Relaxed structures from a DFT study of MoOCl4 adsorbed on fluorinated monoclinic HfO2(-111), with 18.3 F per nm²

They can include metastable forms and reference structures, such as a clean host or a free molecule. Learned potentials proposed many of the starting structures, and made any amorphous part.

A slab (Cl4F48Hf36MoO49), relaxed in r2SCAN+rVV10 with the first 48 atoms held:
138
Lattice="11.8704 0 0 -4.9449 11.0328 0 0 0 32" pbc="T T F"
F 9.338 1.95 5.002
F 3.736 5.632 5
F -1.868 9.308 5
F 0.893 5.012 5.549
F 6.496 1.331 5.55
F 7.156 8.689 5.55
F 2.478 2.905 5.79
F 8.741 6.584 5.793
F 3.136 10.257 5.793
F -0.059 2.375 5.91
F 6.208 6.051 5.912
F 0.603 9.726 5.913
F 7.902 3.656 6.112
F 2.297 7.333 6.113
F -3.308 11.009 6.113
F 10.588 0.273 6.436
F 4.982 3.952 6.436
F -0.624 7.63 6.437
O 4.238 0.622 6.831
Hf 9.644 2.478 6.787
O -1.368 4.301 6.831
Hf 4.039 6.155 6.787
O 4.898 7.978 6.832
Hf -1.566 9.832 6.787
Hf 6.326 0.195 7.047
Hf 0.721 3.875 7.045
Hf 6.986 7.552 7.046
Hf 3.796 2.488 7.232
Hf -1.809 6.166 7.234
Hf 4.457 9.844 7.234
F 8.348 0.873 7.5
F 2.743 4.551 7.499
F -2.862 8.229 7.502
Hf 0.484 0.349 7.714
Hf 6.749 4.027 7.713
Hf 1.143 7.705 7.713
F 1.806 2.053 7.871
O 5.873 2.157 7.941
F 8.072 5.729 7.873
O 0.267 5.835 7.941
F 2.467 9.407 7.875
O 6.533 9.512 7.942
O -0.677 2.062 8.205
O 5.588 5.74 8.205
O -0.017 9.419 8.206
O 8.494 3.226 8.455
O 2.889 6.904 8.455
O -2.716 10.583 8.455
O 3.81 2.91 9.172
O -1.794 6.595 9.171
O 4.471 10.269 9.174
O 6.603 0.203 9.484
O 0.998 3.879 9.477
O 7.259 7.558 9.477
O 0.211 0.252 9.815
O 6.477 3.927 9.815
O 0.87 7.606 9.815
Hf 5.505 1.972 10.09
Hf -0.103 5.65 10.088
Hf 6.164 9.326 10.089
O 4.212 0.42 10.272
Hf -0.293 2.312 10.291
O -1.395 4.097 10.253
Hf 5.972 5.988 10.296
O 4.871 7.774 10.272
Hf 0.368 9.665 10.3
O 9.632 1.684 10.536
Hf 8.531 3.472 10.511
O 4.025 5.36 10.532
Hf 2.923 7.146 10.513
O -1.579 9.04 10.536
Hf -2.681 10.825 10.515
Hf 8.343 0.129 10.721
Hf 2.737 3.808 10.717
Hf -2.869 7.488 10.715
O 1.756 1.852 10.993
O 8.021 5.533 10.982
O 2.42 9.202 10.99
O 7.25 1.903 11.339
O 1.637 5.578 11.33
O -3.967 9.26 11.329
O 4.437 2.869 11.641
O -1.179 6.539 11.639
O 5.09 10.213 11.643
O -0.264 2.569 12.348
O 5.998 6.22 12.353
O 0.393 9.898 12.355
O 2.655 0.056 12.607
O 8.951 3.761 12.59
O 3.308 7.393 12.608
F 0.168 0.056 12.934
O 2.369 3.62 12.856
F 6.455 3.719 12.946
O -3.242 7.3 12.856
F 0.827 7.399 12.933
O 3.017 10.961 12.858
Hf 1.494 1.757 13.089
Hf 7.758 5.441 13.083
Hf 2.147 9.101 13.09
F 5.489 1.208 13.308
F -0.113 4.895 13.313
F 6.156 8.561 13.31
Hf 4.452 3.281 13.577
Hf -1.164 6.958 13.578
Hf 5.105 10.628 13.577
Hf 7.511 1.873 13.773
Hf 1.915 5.575 13.763
Hf -3.697 9.25 13.779
O 9.604 1.474 13.894
Hf -1.415 3.289 14.002
O 4.006 5.144 13.976
Hf 4.855 6.97 14.039
O -1.608 8.826 13.974
Hf -0.753 10.648 14.037
F 3.247 1.836 14.382
F -2.36 5.51 14.389
F 3.911 9.173 14.378
F 0.306 2.111 14.677
F 6.605 5.791 14.692
F 0.99 9.464 14.694
F 8.359 3.358 14.892
F 2.712 7.06 14.91
F -2.892 10.746 14.908
F 5.796 2.845 15.009
F 0.175 6.542 15.008
F 6.454 10.203 15.002
F 7.356 0.716 15.25
F 1.748 4.425 15.25
F 8.018 8.094 15.261
F 4.519 0.162 15.81
F -1.008 3.91 15.795
F 5.179 7.504 15.817
Cl 9.831 1.471 17.242
Cl 0.948 2.456 17.744
Cl 8.738 4.422 17.87
Mo -1.101 3.39 18.197
Cl -0.105 5.445 18.251
O -1.23 3.028 19.8

A slab (Cl4F48Hf36MoO49), relaxed in r2SCAN+rVV10 with the first 48 atoms held:
138
Lattice="11.8704 0 0 -4.9449 11.0328 0 0 0 32" pbc="T T F"
F 9.338 1.95 5.002
F 3.736 5.632 5
F -1.868 9.308 5
F 0.893 5.012 5.549
F 6.496 1.331 5.55
F 7.156 8.689 5.55
F 2.478 2.905 5.79
F 8.741 6.584 5.793
F 3.136 10.257 5.793
F -0.059 2.375 5.91
F 6.208 6.051 5.912
F 0.603 9.726 5.913
F 7.902 3.656 6.112
F 2.297 7.333 6.113
F -3.308 11.009 6.113
F 10.588 0.273 6.436
F 4.982 3.952 6.436
F -0.624 7.63 6.437
O 4.238 0.622 6.831
Hf 9.644 2.478 6.787
O -1.368 4.301 6.831
Hf 4.039 6.155 6.787
O 4.898 7.978 6.832
Hf -1.566 9.832 6.787
Hf 6.326 0.195 7.047
Hf 0.721 3.875 7.045
Hf 6.986 7.552 7.046
Hf 3.796 2.488 7.232
Hf -1.809 6.166 7.234
Hf 4.457 9.844 7.234
F 8.348 0.873 7.5
F 2.743 4.551 7.499
F -2.862 8.229 7.502
Hf 0.484 0.349 7.714
Hf 6.749 4.027 7.713
Hf 1.143 7.705 7.713
F 1.806 2.053 7.871
O 5.873 2.157 7.941
F 8.072 5.729 7.873
O 0.267 5.835 7.941
F 2.467 9.407 7.875
O 6.533 9.512 7.942
O -0.677 2.062 8.205
O 5.588 5.74 8.205
O -0.017 9.419 8.206
O 8.494 3.226 8.455
O 2.889 6.904 8.455
O -2.716 10.583 8.455
O 3.812 2.91 9.172
O -1.791 6.59 9.166
O 4.475 10.27 9.185
O 6.611 0.212 9.504
O 0.999 3.88 9.481
O 7.259 7.561 9.485
O 0.208 0.251 9.82
O 6.481 3.926 9.815
O 0.871 7.608 9.815
Hf 5.49 1.984 10.111
Hf -0.094 5.646 10.085
Hf 6.157 9.333 10.115
O -1.403 4.101 10.248
O 4.202 0.426 10.264
Hf -0.29 2.318 10.296
Hf 5.969 5.989 10.287
O 4.871 7.774 10.274
Hf 0.374 9.681 10.302
O 9.63 1.685 10.546
Hf 8.535 3.477 10.5
O 4.022 5.365 10.507
Hf 2.921 7.144 10.505
O -1.569 9.042 10.545
Hf -2.679 10.826 10.514
Hf 8.365 0.116 10.739
Hf 2.761 3.805 10.727
Hf -2.856 7.481 10.702
O 1.765 1.85 10.979
O 8.014 5.527 10.99
O 2.427 9.202 10.983
O 1.638 5.576 11.337
O -3.956 9.255 11.335
O 7.245 1.909 11.366
O -1.171 6.523 11.625
O 4.456 2.889 11.655
O 5.082 10.19 11.696
O -0.257 2.625 12.334
O 0.445 10.013 12.342
O 5.971 6.19 12.351
O 2.605 0.027 12.626
O 8.873 3.72 12.607
O 3.291 7.367 12.583
O -3.23 7.28 12.819
F 0.143 0.105 12.865
O 2.356 3.628 12.858
F 0.812 7.439 12.907
O 3.049 10.964 12.898
Hf 1.467 1.774 13.06
Hf 7.729 5.448 13.085
Hf 2.147 9.118 13.067
F 6.422 3.7 13.185
F -0.121 4.916 13.323
F 6.209 8.522 13.318
F 5.469 1.337 13.424
Hf 7.626 1.909 13.61
Hf -1.171 6.953 13.564
Hf 4.374 3.298 13.67
Hf 1.914 5.61 13.716
Hf -3.594 9.264 13.686
Hf 5.173 10.625 13.679
O -1.502 8.845 13.824
O 9.67 1.483 13.859
O 3.981 5.208 13.931
Hf 4.84 7.001 14.016
Hf -1.405 3.332 14.056
Hf -0.719 10.699 14.076
F 3.953 9.075 14.258
F 3.166 1.787 14.381
F -2.372 5.486 14.371
F 0.312 2.103 14.68
F 6.595 5.926 14.704
F 1.027 9.511 14.687
F 8.387 3.331 14.915
F 2.703 7.086 14.885
F 6.74 10.145 14.902
F 0.175 6.578 15
F -2.73 10.626 14.967
F 7.177 1.011 15.202
F 1.765 4.459 15.218
F 8.254 8.043 15.168
F 5.283 3.14 15.344
F -1.044 3.855 15.83
F 4.558 0.146 15.866
F 5.125 7.636 15.86
Cl 4.577 10.876 16.457
Cl 2.566 8.642 17.385
Cl 6.976 9.17 17.734
Mo 4.74 8.939 17.983
Cl 4.912 6.836 18.777
O 4.528 9.799 19.371

A slab (Cl4F48Hf36MoO49), relaxed in r2SCAN+rVV10 with the first 48 atoms held:
138
Lattice="11.8704 0 0 -4.9449 11.0328 0 0 0 32" pbc="T T F"
F 9.338 1.95 5.002
F 3.736 5.632 5
F -1.868 9.308 5
F 0.893 5.012 5.549
F 6.496 1.331 5.55
F 7.156 8.689 5.55
F 2.478 2.905 5.79
F 8.741 6.584 5.793
F 3.136 10.257 5.793
F -0.059 2.375 5.91
F 6.208 6.051 5.912
F 0.603 9.726 5.913
F 7.902 3.656 6.112
F 2.297 7.333 6.113
F -3.308 11.009 6.113
F 10.588 0.273 6.436
F 4.982 3.952 6.436
F -0.624 7.63 6.437
O 4.238 0.622 6.831
Hf 9.644 2.478 6.787
O -1.368 4.301 6.831
Hf 4.039 6.155 6.787
O 4.898 7.978 6.832
Hf -1.566 9.832 6.787
Hf 6.326 0.195 7.047
Hf 0.721 3.875 7.045
Hf 6.986 7.552 7.046
Hf 3.796 2.488 7.232
Hf -1.809 6.166 7.234
Hf 4.457 9.844 7.234
F 8.348 0.873 7.5
F 2.743 4.551 7.499
F -2.862 8.229 7.502
Hf 0.484 0.349 7.714
Hf 6.749 4.027 7.713
Hf 1.143 7.705 7.713
F 1.806 2.053 7.871
O 5.873 2.157 7.941
F 8.072 5.729 7.873
O 0.267 5.835 7.941
F 2.467 9.407 7.875
O 6.533 9.512 7.942
O -0.677 2.062 8.205
O 5.588 5.74 8.205
O -0.017 9.419 8.206
O 8.494 3.226 8.455
O 2.889 6.904 8.455
O -2.716 10.583 8.455
O 3.811 2.909 9.173
O -1.791 6.596 9.166
O 4.472 10.266 9.183
O 6.612 0.209 9.505
O 0.998 3.88 9.48
O 7.258 7.56 9.482
O 0.209 0.251 9.819
O 6.481 3.924 9.817
O 0.872 7.609 9.817
Hf 5.488 1.982 10.111
Hf -0.097 5.648 10.086
Hf 6.162 9.331 10.11
O -1.402 4.1 10.249
O 4.206 0.422 10.266
Hf -0.289 2.316 10.294
Hf 5.97 5.988 10.287
O 4.873 7.774 10.283
Hf 0.376 9.677 10.308
O 9.628 1.683 10.541
Hf 8.537 3.475 10.495
O 4.021 5.364 10.509
Hf 2.92 7.144 10.509
O -1.567 9.041 10.55
Hf -2.678 10.825 10.515
Hf 8.363 0.109 10.737
Hf 2.757 3.807 10.728
Hf -2.86 7.485 10.707
O 1.766 1.85 10.979
O 8.023 5.529 10.98
O 2.427 9.201 10.998
O 1.632 5.578 11.336
O -3.956 9.258 11.332
O 7.246 1.902 11.367
O -1.182 6.523 11.628
O 4.453 2.887 11.656
O 5.091 10.199 11.683
O -0.25 2.613 12.333
O 5.981 6.176 12.346
O 0.439 9.993 12.356
O 2.625 0.041 12.618
O 8.877 3.715 12.597
O 3.274 7.354 12.588
O -3.237 7.286 12.841
F 0.159 0.082 12.916
O 2.357 3.631 12.861
F 0.791 7.439 12.914
O 3.05 10.951 12.906
Hf 1.478 1.774 13.063
Hf 7.738 5.439 13.076
Hf 2.146 9.097 13.093
F 6.422 3.695 13.157
F -0.121 4.918 13.321
F 6.214 8.532 13.308
F 5.476 1.331 13.424
Hf 7.622 1.911 13.595
Hf -1.184 6.965 13.566
Hf 4.38 3.312 13.665
Hf 1.909 5.627 13.723
Hf -3.629 9.263 13.734
Hf 5.156 10.631 13.655
O 9.668 1.501 13.822
O -1.536 8.854 13.876
Hf -1.402 3.338 14.042
O 3.959 5.213 13.964
Hf 4.856 6.993 14.02
Hf -0.728 10.702 14.064
F 3.971 9.066 14.269
F 3.18 1.801 14.384
F -2.361 5.474 14.368
F 0.316 2.116 14.679
F 6.626 5.886 14.691
F 1.029 9.53 14.705
F 8.363 3.336 14.899
F 2.615 7.153 14.874
F 0.123 6.578 15.017
F 6.646 10.138 14.966
F -2.795 10.681 14.95
F 7.194 1.008 15.204
F 1.731 4.479 15.226
F 8.189 8.072 15.223
F 5.313 3.131 15.327
F 5.105 7.478 15.837
F 4.52 0.136 15.867
F -1.099 3.785 15.852
O 4.481 10.902 15.91
Mo 9.347 0.07 17.584
Cl 11.385 1.047 17.907
Cl 8.45 2.09 18.044
Cl 2.351 10.209 17.986
Cl 5.272 9.272 18.585

A slab (Cl4F48Hf36MoO49), relaxed in r2SCAN+rVV10 with the first 48 atoms held:
138
Lattice="11.8704 0 0 -4.9449 11.0328 0 0 0 32" pbc="T T F"
F 9.338 1.95 5.002
F 3.736 5.632 5
F -1.868 9.308 5
F 0.893 5.012 5.549
F 6.496 1.331 5.55
F 7.156 8.689 5.55
F 2.478 2.905 5.79
F 8.741 6.584 5.793
F 3.136 10.257 5.793
F -0.059 2.375 5.91
F 6.208 6.051 5.912
F 0.603 9.726 5.913
F 7.902 3.656 6.112
F 2.297 7.333 6.113
F -3.308 11.009 6.113
F 10.588 0.273 6.436
F 4.982 3.952 6.436
F -0.624 7.63 6.437
O 4.238 0.622 6.831
Hf 9.644 2.478 6.787
O -1.368 4.301 6.831
Hf 4.039 6.155 6.787
O 4.898 7.978 6.832
Hf -1.566 9.832 6.787
Hf 6.326 0.195 7.047
Hf 0.721 3.875 7.045
Hf 6.986 7.552 7.046
Hf 3.796 2.488 7.232
Hf -1.809 6.166 7.234
Hf 4.457 9.844 7.234
F 8.348 0.873 7.5
F 2.743 4.551 7.499
F -2.862 8.229 7.502
Hf 0.484 0.349 7.714
Hf 6.749 4.027 7.713
Hf 1.143 7.705 7.713
F 1.806 2.053 7.871
O 5.873 2.157 7.941
F 8.072 5.729 7.873
O 0.267 5.835 7.941
F 2.467 9.407 7.875
O 6.533 9.512 7.942
O -0.677 2.062 8.205
O 5.588 5.74 8.205
O -0.017 9.419 8.206
O 8.494 3.226 8.455
O 2.889 6.904 8.455
O -2.716 10.583 8.455
O 3.815 2.916 9.165
O -1.795 6.587 9.184
O 4.472 10.268 9.177
O 6.605 0.205 9.486
O 0.994 3.883 9.479
O 7.271 7.567 9.5
O 0.214 0.244 9.819
O 6.479 3.932 9.817
O 0.867 7.605 9.818
Hf 5.511 1.971 10.086
Hf -0.102 5.651 10.105
Hf 6.147 9.337 10.112
O 4.205 0.422 10.253
Hf -0.295 2.308 10.291
O -1.39 4.096 10.28
Hf 5.979 5.998 10.304
O 4.864 7.777 10.252
Hf 0.37 9.671 10.296
O 9.626 1.687 10.515
Hf 8.528 3.471 10.513
O 4.035 5.363 10.549
Hf 2.925 7.149 10.511
O -1.585 9.036 10.537
Hf -2.674 10.828 10.496
Hf 8.36 0.129 10.734
Hf 2.744 3.805 10.704
Hf -2.857 7.468 10.733
O 1.76 1.847 10.979
O 8.03 5.529 10.998
O 2.42 9.208 10.978
O 7.243 1.906 11.342
O 1.645 5.578 11.333
O -3.968 9.254 11.373
O 4.425 2.849 11.624
O -1.178 6.528 11.682
O 5.109 10.228 11.666
O -0.286 2.484 12.346
O 6.043 6.324 12.345
O 0.402 9.956 12.337
O 2.607 0.02 12.594
O 8.905 3.718 12.591
O 3.295 7.408 12.597
O 2.362 3.6 12.831
F 6.402 3.765 12.904
O -3.224 7.281 12.91
F 0.821 7.431 12.91
O 3.011 10.983 12.865
Hf 1.47 1.752 13.077
Hf 7.756 5.425 13.1
Hf 2.136 9.123 13.067
F 0.153 0.008 13.154
F 5.481 1.234 13.308
F -0.083 4.84 13.281
F 6.166 8.678 13.465
Hf 4.422 3.286 13.559
Hf -1.118 6.953 13.637
Hf -3.589 9.268 13.613
Hf 7.502 1.942 13.736
Hf 1.953 5.566 13.726
Hf 5.038 10.669 13.67
O -1.556 8.846 13.844
O 4.048 5.171 13.866
O 9.556 1.536 13.956
Hf -1.414 3.318 14.036
Hf 4.858 7.015 14.033
Hf -0.739 10.684 14.048
F -2.312 5.455 14.35
F 3.246 1.801 14.355
F 3.845 9.153 14.379
F 0.355 2.199 14.69
F 6.59 5.835 14.677
F 0.972 9.467 14.681
F 8.225 3.481 14.864
F 0.352 6.422 14.939
F 2.772 7.013 14.913
F -2.854 10.719 14.88
F 5.746 2.891 15
F 7.339 0.791 15.232
F 1.902 4.375 15.21
F 7.918 8.372 15.283
F 5.983 10.484 15.328
F 4.542 0.167 15.828
F -1.17 3.778 15.849
F 5.146 7.468 15.843
Cl -1.426 7.546 16.673
Cl 7.881 5.888 17.352
Cl -2.744 10.158 17.815
Mo -3.364 7.981 18.005
Cl 6.37 8.591 18.326
O -2.813 7.652 19.523
